Relaxed surfaces of Mo3Ti4Co (R-3m)

Miller indices refer to the conventional cell with roughly a = 4.4 Å, c = 21.6 Å. A slab's termination, or an adsorbate's site, needn't be the most stable one. Unless it was free, the lattice is the bulk crystal's, which may come from another functional.

A (0001) slab (4 Co, 12 Mo and 16 Ti atoms), relaxed in r2SCAN with the first 12 atoms held:
32
Lattice="4.4374 0 0 0 7.6844 0 0 0 27.8426" pbc="T T F"
Mo 0 2.554 11.7
Mo 2.219 6.396 11.7
Ti 2.219 3.833 12.636
Ti 0 7.676 12.636
Mo 2.219 1.272 13.441
Mo 0 5.114 13.441
Ti 0 2.551 14.402
Ti 2.219 6.393 14.402
Co 2.219 3.831 15.226
Co 0 7.673 15.226
Ti 2.219 1.269 16.05
Ti 0 5.111 16.05
Ti 0 0.009 7.564
Ti 2.219 3.851 7.564
Co 2.219 1.272 8.338
Co 0 5.114 8.338
Ti 0 2.558 8.992
Ti 2.219 6.4 8.992
Mo 2.219 3.839 9.898
Mo 0 7.681 9.898
Ti 2.219 1.274 10.751
Ti 0 5.116 10.751
Mo 0 2.549 17
Mo 2.219 6.392 17
Ti 2.219 3.83 17.749
Ti 0 7.672 17.749
Mo 2.219 1.269 18.982
Mo 0 5.111 18.982
Ti 0 2.55 19.603
Ti 2.219 6.392 19.603
Mo 2.219 3.831 20.232
Mo 0 7.673 20.232

A (11-20) slab (10 Co, 30 Mo and 40 Ti atoms), relaxed in r2SCAN:
80
Lattice="7.6844 0 0 -2.5764 14.1031 0 0 0 23.5748" pbc="T T F"
Mo 3.842 0 7.316
Mo 6.366 1.743 7.349
Mo 3.872 5.308 7.349
Mo -1.288 7.052 7.316
Mo 1.236 8.795 7.349
Mo -1.258 12.36 7.349
Ti 1.31 0.905 7.428
Ti 1.244 6.147 7.428
Ti 3.864 7.956 7.428
Ti 3.798 13.198 7.428
Ti 3.857 2.681 7.453
Ti 6.381 4.371 7.453
Ti -1.273 9.733 7.453
Ti 1.251 11.422 7.453
Co 1.277 3.526 7.605
Co 3.831 10.577 7.605
Mo 0 0 9.532
Mo 2.554 7.052 9.532
Ti 5.132 0.924 9.557
Mo 2.587 1.736 9.561
Ti -0.012 2.675 9.576
Co 5.119 3.526 9.552
Ti 2.566 4.377 9.576
Mo -0.033 5.316 9.561
Ti 5.107 6.128 9.557
Ti 0.001 7.976 9.557
Mo 5.141 8.787 9.561
Ti 2.542 9.726 9.576
Co -0.011 10.577 9.552
Ti 5.12 11.428 9.576
Mo 2.521 12.368 9.561
Ti -0.024 13.179 9.557
Mo 3.842 0 11.787
Ti 1.255 0.926 11.787
Mo 6.374 1.751 11.787
Ti 3.813 2.692 11.787
Co 1.277 3.526 11.787
Ti 6.425 4.36 11.787
Mo 3.864 5.301 11.787
Ti 1.299 6.125 11.787
Mo -1.288 7.052 11.787
Ti 3.809 7.978 11.787
Mo 1.244 8.802 11.787
Ti -1.317 9.743 11.787
Co 3.831 10.577 11.787
Ti 1.295 11.411 11.787
Mo -1.266 12.352 11.787
Ti 3.853 13.177 11.787
Mo 0 0 14.042
Ti 5.132 0.924 14.017
Mo 2.587 1.736 14.014
Ti -0.012 2.675 13.999
Co 5.119 3.526 14.023
Ti 2.566 4.377 13.999
Mo -0.033 5.316 14.014
Ti 5.107 6.128 14.017
Mo 2.554 7.052 14.042
Ti 0.001 7.976 14.017
Mo 5.141 8.787 14.014
Ti 2.542 9.726 13.999
Co -0.011 10.577 14.023
Ti 5.12 11.428 13.999
Mo 2.521 12.368 14.014
Ti -0.024 13.179 14.017
Co 1.277 3.526 15.97
Co 3.831 10.577 15.97
Ti 1.31 0.905 16.147
Ti 3.857 2.681 16.122
Ti 6.381 4.371 16.122
Ti 1.244 6.147 16.147
Ti 3.864 7.956 16.147
Ti -1.273 9.733 16.122
Ti 1.251 11.422 16.122
Ti 3.798 13.198 16.147
Mo 6.366 1.743 16.226
Mo 3.872 5.308 16.226
Mo 1.236 8.795 16.226
Mo -1.258 12.36 16.226
Mo 3.842 0 16.259
Mo -1.288 7.052 16.259

A (01-18) slab (10 Co, 30 Mo and 40 Ti atoms), relaxed in r2SCAN:
80
Lattice="8.8736 0 0 -4.4417 12.4421 0 0 0 23.5059" pbc="T T F"
Mo -2.209 6.753 7.372
Mo 2.228 6.753 7.372
Mo -2.209 9.802 7.361
Mo 2.228 9.802 7.361
Ti 0.015 11.322 7.44
Ti 4.452 11.322 7.44
Mo 2.235 0.442 7.498
Mo 6.672 0.442 7.498
Ti 0.014 2.219 7.453
Ti 4.451 2.219 7.453
Ti 0.013 5.186 7.529
Ti 4.45 5.186 7.529
Ti 0.009 8.22 7.502
Ti 4.445 8.22 7.502
Co 2.24 3.681 7.631
Co 6.677 3.681 7.631
Mo 0.016 0.486 9.471
Mo 4.453 0.486 9.471
Ti 2.235 2.07 9.571
Ti 6.671 2.07 9.571
Mo 0.015 3.63 9.575
Mo 4.452 3.63 9.575
Ti 2.233 5.261 9.556
Ti 6.67 5.261 9.556
Co 0.012 6.74 9.55
Co 4.449 6.74 9.55
Ti -2.208 8.255 9.606
Ti 2.229 8.255 9.606
Mo 0.012 9.807 9.58
Mo 4.449 9.807 9.58
Ti -2.205 11.317 9.633
Ti 2.231 11.317 9.633
Ti 0.013 5.223 11.739
Ti 4.449 5.223 11.739
Ti 0.014 8.325 11.741
Ti 4.451 8.325 11.741
Mo 2.235 0.49 11.752
Mo 6.672 0.49 11.752
Ti 0.017 1.996 11.767
Ti 4.454 1.996 11.767
Mo 2.233 3.61 11.753
Mo 6.67 3.61 11.753
Mo -2.205 6.729 11.754
Mo 2.232 6.729 11.754
Co -2.206 9.831 11.753
Co 2.231 9.831 11.753
Ti 0.011 11.336 11.765
Ti 4.448 11.336 11.765
Ti 2.234 1.958 13.949
Ti 6.671 1.958 13.949
Mo 0.015 3.589 13.931
Mo 4.452 3.589 13.931
Ti 2.232 5.149 13.935
Ti 6.669 5.149 13.935
Ti -2.206 8.344 13.873
Ti 2.231 8.344 13.873
Mo 0.013 9.854 13.925
Mo 4.45 9.854 13.925
Ti -2.203 11.406 13.9
Ti 2.233 11.406 13.9
Co 0.018 0.479 13.956
Co 4.455 0.479 13.956
Mo 0.014 6.733 14.035
Mo 4.45 6.733 14.035
Co 2.227 3.538 15.874
Co 6.664 3.538 15.874
Ti 0.017 2.033 15.977
Ti 4.454 2.033 15.977
Mo -2.205 6.777 16.008
Mo 2.232 6.777 16.008
Ti 0.016 11.442 16.003
Ti 4.453 11.442 16.003
Mo 2.239 0.466 16.133
Mo 6.676 0.466 16.133
Ti 0.016 5 16.053
Ti 4.453 5 16.053
Ti 0.01 8.339 16.066
Ti 4.447 8.339 16.066
Mo -2.202 9.859 16.145
Mo 2.234 9.859 16.145

A (01-12) slab (6 Co, 18 Mo and 24 Ti atoms), relaxed in r2SCAN:
48
Lattice="7.5038 0 0 0.0072 8.8736 0 0 0 25.5188" pbc="T T F"
Mo 5.043 0.007 7.757
Mo 5.046 4.444 7.757
Ti 0.287 0.002 8.391
Ti 3.4 2.221 8.441
Ti 0.29 4.439 8.391
Ti 3.403 6.657 8.441
Mo 6.048 2.22 8.902
Mo 6.051 6.657 8.902
Co 2.507 0.003 9.323
Co 2.511 4.439 9.323
Ti 1.143 2.221 10.1
Ti 1.146 6.658 10.1
Ti 4.91 0.003 10.168
Ti 4.914 4.439 10.168
Mo 7.446 0.003 10.907
Mo 7.449 4.439 10.907
Mo 3.636 2.221 10.98
Mo 3.64 6.658 10.98
Ti 6.202 2.222 11.841
Ti 6.205 6.659 11.841
Ti 2.338 0.003 11.896
Ti 2.341 4.44 11.896
Mo 4.876 0.003 12.759
Co 1.126 2.222 12.759
Mo 4.88 4.44 12.759
Co 1.13 6.658 12.759
Ti 7.415 0.004 13.623
Ti 7.418 4.44 13.623
Ti 3.554 2.221 13.678
Ti 3.558 6.658 13.678
Mo 6.119 2.222 14.539
Mo 6.123 6.659 14.539
Mo 2.306 0.004 14.612
Mo 2.31 4.441 14.612
Ti 4.842 0.004 15.35
Ti 1.109 2.222 15.419
Ti 4.846 4.441 15.35
Ti 1.113 6.659 15.419
Co 7.245 0.004 16.196
Co 7.248 4.441 16.196
Mo 3.708 2.224 16.616
Mo 3.712 6.66 16.616
Ti 1.962 0.005 17.128
Ti 6.356 2.223 17.078
Ti 1.965 4.442 17.128
Ti 6.36 6.66 17.078
Mo 4.709 -0.001 17.761
Mo 4.713 4.436 17.761

A (11-26) slab (12 Co, 36 Mo and 48 Ti atoms), relaxed in r2SCAN:
96
Lattice="7.6844 0 0 -2.5764 16.6631 0 0 0 25.9902" pbc="T T F"
Mo 6.637 5.221 7.399
Mo 1.506 13.552 7.399
Ti 5.014 7.91 7.933
Ti -0.117 16.241 7.933
Ti 3.926 3.693 8.022
Ti -1.204 12.025 8.022
Mo -0.146 7.174 8.244
Mo 2.408 15.506 8.244
Co 6.285 3.11 8.586
Co 1.154 11.441 8.586
Ti 1.223 2.4 8.861
Ti 2.372 6.24 8.855
Ti 3.777 10.731 8.861
Ti 4.926 14.571 8.855
Mo 3.818 1.486 9.191
Mo 5.101 5.636 9.237
Mo -1.312 9.818 9.191
Mo -0.029 13.967 9.237
Ti 6.374 0.779 9.655
Ti 1.243 9.11 9.655
Ti -0.007 4.833 9.88
Ti 2.547 13.165 9.88
Mo 3.799 8.292 10.056
Mo -1.331 16.623 10.056
Co 2.599 4.126 10.168
Co 5.153 12.457 10.168
Ti 6.35 7.535 10.635
Ti 1.219 15.867 10.635
Ti 5.099 3.38 10.733
Ti -0.031 11.712 10.733
Mo 0.023 2.601 11.126
Mo 1.253 6.765 11.051
Mo 2.577 10.932 11.126
Mo 3.807 15.096 11.051
Ti 2.536 1.905 11.581
Ti 3.818 6.001 11.612
Ti 5.09 10.237 11.581
Ti -1.313 14.333 11.612
Mo 5.117 1.121 12.042
Mo -0.013 9.453 12.042
Co 6.391 5.298 12.09
Co 1.261 13.63 12.09
Ti 0.011 0.318 12.478
Ti 2.565 8.65 12.478
Ti 1.295 4.576 12.599
Ti 3.849 12.907 12.599
Mo 3.855 3.804 13.029
Mo 5.117 7.953 12.961
Mo -1.275 12.135 13.029
Mo -0.013 16.285 12.961
Ti -0.007 7.181 13.391
Ti 2.547 15.513 13.391
Ti 6.408 3.107 13.512
Ti 1.277 11.439 13.512
Mo 1.302 2.304 13.948
Co 2.582 6.459 13.9
Mo 3.856 10.635 13.948
Co 5.136 14.79 13.9
Ti 3.883 1.52 14.41
Ti 5.155 5.756 14.378
Ti -1.248 9.852 14.41
Ti 0.025 14.087 14.378
Mo 6.395 0.825 14.864
Mo 0.035 4.992 14.939
Mo 1.265 9.156 14.864
Mo 2.589 13.324 14.939
Ti 1.32 0.045 15.257
Ti 3.874 8.377 15.257
Ti 2.623 4.221 15.356
Ti 5.177 12.553 15.356
Co 6.374 7.631 15.823
Co 1.243 15.963 15.823
Mo 5.173 3.465 15.934
Mo 0.043 11.797 15.934
Ti 1.295 6.923 16.11
Ti 3.849 15.255 16.11
Ti 0.045 2.646 16.335
Ti 2.599 10.978 16.335
Mo 2.6 1.939 16.799
Mo 3.872 6.121 16.753
Mo 5.154 10.271 16.799
Mo -1.259 14.453 16.753
Ti 5.196 1.026 17.129
Ti 6.601 5.517 17.135
Ti 0.066 9.357 17.129
Ti 1.47 13.849 17.135
Co 0.134 0.316 17.404
Co 2.688 8.647 17.404
Mo 1.435 4.582 17.746
Mo 3.989 12.914 17.746
Ti 5.047 8.063 17.968
Ti -0.084 16.395 17.968
Ti 3.959 3.847 18.057
Ti -1.172 12.179 18.057
Mo 2.336 6.536 18.591
Mo 4.89 14.868 18.591

A (10-17) slab (12 Co, 36 Mo and 48 Ti atoms, net moment 0.2 μB), relaxed in r2SCAN:
96
Lattice="4.4374 0 0 0 22.8239 0 0 0 28.9449" pbc="T T F"
Mo 2.219 18.772 7.503
Mo 2.219 3.948 7.577
Ti 0 1.872 7.679
Ti 2.219 13.563 7.724
Mo 0 17.363 7.997
Ti 2.219 22.201 8.203
Ti 0 11.236 8.328
Co 0 4.185 8.651
Co 2.219 15.814 8.688
Ti 0 20.009 8.821
Ti 2.219 8.947 9.012
Mo 0 13.763 9.003
Mo 2.219 2.164 9.075
Mo 0 0.013 9.467
Ti 0 6.75 9.498
Mo 2.219 11.551 9.614
Ti 2.219 18.045 9.72
Ti 2.219 4.884 10.018
Mo 2.219 20.65 10.132
Mo 0 9.361 10.245
Ti 0 16.114 10.157
Ti 0 2.624 10.602
Ti 2.219 13.99 10.628
Co 2.219 7.344 10.889
Co 0 18.622 10.938
Ti 2.219 0.387 11.129
Ti 0 11.865 11.225
Mo 0 5.254 11.484
Mo 2.219 16.478 11.728
Ti 0 21.169 11.712
Ti 2.219 9.809 11.856
Mo 2.219 3.072 11.984
Mo 0 14.422 12.13
Ti 0 7.789 12.369
Ti 2.219 19.196 12.397
Mo 0 0.91 12.602
Mo 2.219 12.306 12.735
Ti 2.219 5.669 12.948
Ti 0 17.018 13.051
Co 2.219 21.684 13.18
Co 0 10.245 13.32
Ti 0 3.451 13.548
Ti 2.219 14.775 13.694
Mo 0 19.602 13.836
Mo 2.219 8.15 13.92
Ti 2.219 1.372 14.095
Ti 0 12.721 14.268
Mo 0 6.042 14.457
Mo 2.219 17.459 14.494
Ti 0 22.189 14.675
Ti 2.219 10.712 14.831
Mo 2.219 3.937 14.996
Mo 0 15.313 15.128
Ti 2.219 20.14 15.272
Ti 0 8.634 15.37
Co 0 1.843 15.604
Co 2.219 13.223 15.767
Ti 0 17.897 15.936
Ti 2.219 6.419 15.966
Mo 2.219 22.608 16.203
Mo 0 11.168 16.327
Ti 0 4.3 16.549
Ti 2.219 15.717 16.576
Mo 0 20.485 16.835
Mo 2.219 9.012 16.936
Ti 2.219 2.28 17.066
Ti 0 13.732 17.229
Mo 2.219 18.43 17.256
Mo 0 6.832 17.431
Ti 0 0.228 17.709
Ti 2.219 11.686 17.806
Co 2.219 4.746 18.025
Co 0 16.283 18.033
Ti 0 9.452 18.324
Ti 2.219 20.924 18.326
Mo 0 2.738 18.676
Mo 2.219 14.242 18.812
Ti 0 18.796 18.849
Ti 2.219 7.198 18.898
Mo 2.219 0.557 19.314
Ti 2.219 16.864 19.269
Ti 0 5.342 19.422
Mo 0 12.049 19.466
Ti 2.219 3.16 19.907
Mo 2.219 9.907 19.856
Mo 0 21.187 19.944
Ti 0 14.849 20.13
Co 2.219 19.145 20.243
Co 0 7.89 20.27
Ti 0 0.883 20.602
Ti 2.219 12.702 20.745
Mo 0 17.447 20.968
Ti 2.219 21.396 21.214
Mo 2.219 8.118 21.345
Ti 0 10.199 21.254
Mo 2.219 15.997 21.427

A (01-15) slab (4 Co, 12 Mo and 16 Ti atoms, net moment 0.4 μB), relaxed in r2SCAN with the first 12 atoms held:
32
Lattice="4.4374 0 0 2.2187 9.5203 0 0 0 25.6755" pbc="T T F"
Co 4.437 7.827 10.892
Ti 2.219 6.357 11.287
Mo 4.437 4.786 11.589
Ti 2.219 3.329 11.997
Mo 4.437 1.776 12.315
Ti 2.219 0.223 12.634
Mo 2.219 8.287 13.042
Ti 4.437 6.716 13.344
Co 2.219 5.246 13.738
Ti 4.437 3.775 14.133
Mo 2.219 2.204 14.435
Ti 4.437 0.748 14.843
Mo 4.437 3.914 7.676
Ti 2.219 1.99 7.796
Co 4.437 0.722 8.289
Ti 4.437 8.77 8.502
Mo 2.219 7.197 8.745
Mo 2.219 4.346 9.098
Ti 4.437 5.937 9.285
Ti 4.437 2.768 9.847
Mo 2.219 1.272 10.174
Ti 2.219 9.222 10.528
Mo 4.437 8.767 15.291
Ti 2.219 7.172 15.486
Mo 4.437 5.704 15.84
Ti 2.219 4.226 16.169
Co 4.437 2.748 16.434
Ti 2.219 1.454 16.933
Mo 2.219 9.259 17.16
Ti 4.437 7.639 17.609
Ti 4.437 4.558 18.043
Mo 2.219 6.215 17.972

A (1 0 -1 10) slab (12 Co, 36 Mo and 48 Ti atoms), relaxed in r2SCAN:
96
Lattice="8.8736 0 0 -0.0084 14.6185 0 0 0 25.8601" pbc="T T F"
Mo 2.227 8.024 7.406
Mo 6.664 8.024 7.406
Ti 0.009 6.006 7.779
Ti 4.446 6.006 7.779
Ti 2.223 13.051 8.073
Ti 6.66 13.052 8.073
Mo 2.231 0.826 8.351
Mo 6.668 0.826 8.351
Co 0.008 8.408 8.433
Co 4.445 8.408 8.433
Ti 2.231 3.552 8.76
Ti 6.668 3.552 8.76
Ti 0.001 11.058 8.958
Ti 4.438 11.058 8.958
Mo 2.228 6.459 9.131
Mo 6.665 6.459 9.131
Mo 0.005 13.759 9.243
Mo 4.441 13.759 9.243
Ti 2.223 9.295 9.692
Ti 6.66 9.295 9.692
Ti 0.013 1.669 9.753
Ti 4.449 1.668 9.753
Mo 0.01 4.433 9.897
Mo 4.447 4.433 9.897
Co 2.226 11.857 10.206
Co 6.663 11.857 10.206
Ti 0.01 7.144 10.573
Ti 4.447 7.144 10.573
Ti 2.226 14.378 10.747
Ti 6.663 14.378 10.747
Mo 2.232 2.39 11.031
Mo 6.669 2.39 11.031
Mo 0.008 9.874 11.105
Mo 4.445 9.874 11.105
Ti 2.23 5.012 11.465
Ti 6.667 5.012 11.465
Ti 0.01 12.501 11.651
Ti 4.447 12.501 11.651
Mo 2.229 7.802 11.881
Mo 6.666 7.802 11.881
Co 0.017 0.481 12.063
Co 4.454 0.481 12.063
Ti 0.012 3.114 12.444
Ti 4.448 3.114 12.445
Ti 2.228 10.533 12.503
Ti 6.665 10.533 12.502
Mo 0.011 5.77 12.827
Mo 4.448 5.77 12.827
Mo 2.227 13.176 13.033
Mo 6.664 13.176 13.033
Ti 2.235 1.214 13.415
Ti 6.672 1.213 13.416
Ti 0.01 8.413 13.358
Ti 4.447 8.413 13.358
Co 2.23 3.847 13.797
Co 6.667 3.847 13.797
Mo 0.01 11.144 13.979
Mo 4.446 11.144 13.979
Ti 2.228 6.445 14.209
Ti 6.665 6.445 14.209
Ti 0.009 13.934 14.395
Ti 4.446 13.934 14.395
Mo 0.015 1.937 14.829
Mo 4.452 1.938 14.829
Mo 2.231 9.072 14.755
Mo 6.667 9.072 14.755
Ti 0.013 4.568 15.113
Ti 4.449 4.568 15.113
Ti 2.229 11.802 15.287
Ti 6.665 11.802 15.287
Co 0.012 7.089 15.654
Co 4.449 7.089 15.654
Mo 2.228 14.513 15.963
Mo 6.665 14.513 15.963
Ti 2.234 2.659 16.107
Ti 6.671 2.659 16.107
Ti 0.015 9.651 16.168
Ti 4.452 9.651 16.168
Mo 2.235 5.187 16.617
Mo 6.671 5.187 16.617
Mo 0.011 12.487 16.729
Mo 4.448 12.487 16.729
Ti 2.237 7.887 16.902
Ti 6.674 7.887 16.902
Ti 0.016 0.775 17.1
Ti 4.453 0.775 17.1
Co 2.23 10.538 17.427
Co 6.667 10.538 17.427
Mo 0.016 3.501 17.509
Mo 4.452 3.502 17.509
Ti 0.015 5.894 17.787
Ti 4.452 5.895 17.787
Ti 2.23 12.94 18.081
Ti 6.667 12.94 18.081
Mo 0.012 10.922 18.454
Mo 4.449 10.922 18.454

A (10-11) slab (8 Co, 24 Mo and 32 Ti atoms, net moment 1.5 μB), relaxed in r2SCAN with the first 28 atoms held:
64
Lattice="7.5038 0 0 -2.6241 8.4779 0 0 0 29.8186" pbc="T T F"
Ti 1.324 2.732 12.056
Ti 0.012 6.971 12.056
Mo 6.311 1.953 12.534
Mo 4.999 6.192 12.534
Ti 3.859 1.194 13
Ti 2.547 5.433 13
Mo 1.319 0.408 13.483
Mo 0.007 4.647 13.483
Ti 4.972 3.861 13.965
Ti 3.66 8.1 13.965
Mo 2.519 3.102 14.431
Mo 1.207 7.341 14.431
Ti 0.003 2.323 14.909
Ti -1.309 6.562 14.909
Co 5.073 1.57 15.372
Co 3.761 5.809 15.372
Ti 2.639 0.817 15.835
Ti 1.327 5.056 15.835
Mo 0.122 0.038 16.314
Mo -1.19 4.277 16.314
Ti 3.862 3.518 16.779
Ti 2.55 7.757 16.779
Mo 1.323 2.732 17.262
Mo 0.011 6.971 17.262
Ti 6.287 1.946 17.745
Ti 4.975 6.185 17.745
Mo 3.835 1.187 18.211
Mo 2.523 5.426 18.211
Ti 6.149 1.886 7.576
Co 2.823 5.518 8.193
Co 3.934 1.213 8.256
Ti 1.416 0.474 8.359
Ti 0.111 4.644 8.363
Mo 5.021 3.981 8.698
Mo 3.76 8.023 8.702
Ti 2.634 3.109 9.247
Ti 1.263 7.385 9.25
Mo 0.003 2.329 9.628
Mo -1.346 6.546 9.555
Ti 5.032 1.553 10.265
Ti 3.713 5.796 10.303
Mo 2.541 0.758 10.65
Mo 1.23 5.057 10.594
Ti 0.032 0.005 11.086
Ti -1.269 4.261 11.081
Co 3.775 3.485 11.574
Co 2.46 7.733 11.586
Ti 1.314 0.421 18.719
Ti 0.002 4.633 18.714
Co 5.068 3.881 19.197
Co 3.746 8.132 19.185
Ti 2.61 3.13 19.504
Ti 1.285 7.363 19.594
Mo 0.131 2.365 20.197
Mo -1.217 6.59 20.169
Ti 5.12 1.604 20.502
Ti 3.785 5.784 20.536
Mo 2.665 0.93 21.155
Mo 1.4 4.967 21.156
Ti 7.493 0.015 21.393
Ti -1.3 4.209 21.413
Mo 3.513 3.377 21.779
Mo 2.284 7.689 21.907
Ti 0.097 6.99 22.269

A (10-14) slab (8 Co, 24 Mo and 32 Ti atoms), relaxed in r2SCAN with the first 32 atoms held:
64
Lattice="8.8736 0 0 -4.444 8.7142 0 0 0 25.63" pbc="T T F"
Ti 2.225 0.389 10.527
Ti 6.662 0.389 10.527
Ti 0.005 2.569 10.526
Ti 4.442 2.569 10.526
Ti -2.216 4.837 10.461
Ti 2.221 4.837 10.461
Ti 0.001 7.017 10.46
Ti 4.438 7.017 10.46
Co 0.007 0.475 12.048
Co 4.444 0.475 12.048
Mo 2.224 2.671 12.035
Mo 6.66 2.671 12.035
Mo 0.004 4.832 12.048
Mo 4.441 4.832 12.048
Mo -2.216 6.993 12.061
Mo 2.221 6.993 12.061
Ti 2.226 0.561 13.569
Ti 6.663 0.561 13.569
Ti 0.006 2.647 13.636
Ti 4.443 2.647 13.636
Ti -2.214 4.827 13.635
Ti 2.223 4.827 13.635
Ti 0.002 7.095 13.57
Ti 4.439 7.095 13.57
Mo 0.005 4.929 15.145
Mo 4.442 4.929 15.145
Mo 0.009 0.537 15.17
Mo 4.446 0.537 15.17
Co 2.225 2.733 15.158
Co 6.662 2.733 15.158
Mo -2.215 7.09 15.158
Mo 2.222 7.09 15.158
Ti 2.224 0.381 7.539
Ti 6.661 0.381 7.539
Ti 0.004 2.619 7.507
Ti 4.44 2.619 7.507
Ti -2.219 4.87 7.517
Ti 2.217 4.87 7.517
Ti -0.001 6.992 7.563
Ti 4.436 6.992 7.563
Mo 0.006 0.384 8.89
Mo 4.443 0.384 8.89
Mo 2.222 2.602 8.855
Mo 6.659 2.602 8.855
Mo 0.001 4.849 8.857
Mo 4.438 4.849 8.857
Co -2.219 6.987 8.885
Co 2.217 6.987 8.885
Ti 2.214 0.622 16.561
Ti 6.651 0.622 16.561
Ti 0.048 2.776 16.661
Ti 4.485 2.776 16.661
Ti 0.032 7.1 16.733
Ti 4.469 7.1 16.733
Ti -2.214 4.874 16.786
Ti 2.223 4.874 16.786
Co -0.266 4.864 18.12
Co 4.171 4.864 18.12
Mo -0.128 0.616 18.304
Mo 4.309 0.616 18.304
Mo 2.535 2.402 18.315
Mo 6.972 2.402 18.315
Mo -1.969 7.478 18.269
Mo 2.468 7.478 18.269

A (11-23) slab (12 Co, 36 Mo and 48 Ti atoms, net moment 1.3 μB), relaxed in r2SCAN:
96
Lattice="7.6844 0 0 -2.5764 14.7848 0 0 0 27.3984" pbc="T T F"
Co 1.001 5.408 7.756
Ti 3.925 4.587 7.865
Ti 2.745 11.948 7.871
Mo 6.382 3.809 8.038
Mo 4.906 11.066 8.003
Ti 1.237 2.839 8.242
Mo 2.522 9.342 8.348
Ti -0.069 10.176 8.251
Mo 3.85 2.033 8.354
Ti 6.359 1.066 8.738
Ti 5.025 8.426 8.747
Mo -0.033 7.669 8.821
Mo 1.249 0.332 8.864
Ti 1.156 14.317 9.24
Ti 2.466 6.88 9.262
Co 3.839 13.404 9.542
Co 5.089 6.008 9.568
Ti -1.377 12.65 9.765
Ti -0.092 5.249 9.851
Mo 1.277 11.732 9.928
Mo 2.559 4.338 9.97
Ti 5.144 3.491 10.29
Ti 3.826 10.872 10.307
Mo -0.011 2.622 10.503
Mo -1.296 10.027 10.464
Ti 2.542 1.786 10.779
Ti 1.241 9.177 10.777
Mo 5.101 0.961 11.018
Mo 3.804 8.358 11.047
Ti 0.01 0.092 11.343
Ti -1.299 7.494 11.357
Co -0.029 14.088 11.536
Co 1.247 6.705 11.572
Ti 3.818 5.888 11.835
Ti 2.535 13.279 11.811
Mo 5.114 12.397 12.131
Mo 6.377 4.998 12.189
Ti 1.268 4.206 12.384
Ti -0.014 11.605 12.354
Mo 3.837 3.318 12.636
Mo 2.548 10.717 12.651
Ti 6.43 2.417 12.914
Ti 5.137 9.824 12.913
Mo 1.3 1.659 13.176
Mo 0.004 9.063 13.172
Ti 3.856 0.746 13.422
Ti 2.563 8.157 13.439
Co 5.116 7.365 13.705
Co 3.834 14.744 13.694
Ti -0.014 6.579 13.976
Ti -1.298 13.953 13.959
Mo 2.542 5.665 14.222
Mo 1.262 13.046 14.226
Ti 5.097 4.908 14.485
Ti 3.813 12.286 14.486
Mo -1.282 11.393 14.747
Mo 0.006 4.007 14.762
Ti 2.574 3.119 15.015
Ti 1.28 10.505 15.045
Mo 5.15 2.327 15.21
Mo 3.837 9.713 15.267
Ti 0.024 1.437 15.563
Ti -1.27 8.83 15.587
Co 2.595 0.62 15.827
Co 1.295 8.021 15.863
Ti 2.565 14.616 16.041
Ti 3.832 7.233 16.056
Mo 6.426 6.364 16.381
Mo 5.147 13.752 16.351
Ti 1.301 5.539 16.62
Ti 0.025 12.933 16.621
Mo 3.853 4.703 16.896
Mo 2.562 12.083 16.934
Ti 6.383 3.833 17.109
Ti 5.124 11.237 17.091
Mo 1.283 2.987 17.429
Ti 3.934 2.076 17.547
Mo -0.011 10.378 17.47
Ti 2.643 9.459 17.633
Co 6.437 1.317 17.83
Co 5.112 8.706 17.856
Ti 1.376 0.445 18.136
Ti 0.11 7.793 18.159
Mo 2.593 6.993 18.535
Mo 1.299 14.441 18.577
Ti 5.168 6.259 18.66
Ti 3.925 13.683 18.652
Mo -0.008 5.292 19.045
Ti 1.335 11.933 19.147
Mo -1.256 12.767 19.05
Ti 2.605 4.485 19.156
Mo 5.144 3.516 19.36
Mo 4.044 11.044 19.395
Ti -0.083 2.738 19.534
Ti -1.479 10.162 19.527
Co 2.841 1.917 19.643
